Relaxed surfaces of Dy2O3 (P-3m1)

Miller indices refer to the conventional cell with roughly a = 3.7 Å, c = 5.8 Å. A slab's termination, or an adsorbate's site, needn't be the most stable one. Unless it was free, the lattice is the bulk crystal's, which may come from another functional.

A (0001) slab (8 Dy and 12 O atoms), relaxed in r2SCAN+rVV10 with the first 6 atoms held:
20
Lattice="3.6485 0 0 -1.8243 3.1597 0 0 0 36.73" pbc="T T F"
O 0 0 15.48
Dy 0 2.106 16.913
O 1.824 1.053 17.521
O 0 2.106 19.209
Dy 1.824 1.053 19.817
O 0 0 21.25
O 0 2.106 7.628
Dy 1.824 1.053 8.268
O 0 0 9.717
Dy 0 2.106 11.145
O 1.824 1.053 11.754
O 0 2.106 13.44
Dy 1.824 1.053 14.048
Dy 0 2.106 22.682
O 1.824 1.053 23.29
O 0 2.106 24.976
Dy 1.824 1.053 25.585
O 0 0 27.013
Dy 0 2.106 28.462
O 1.824 1.053 29.102
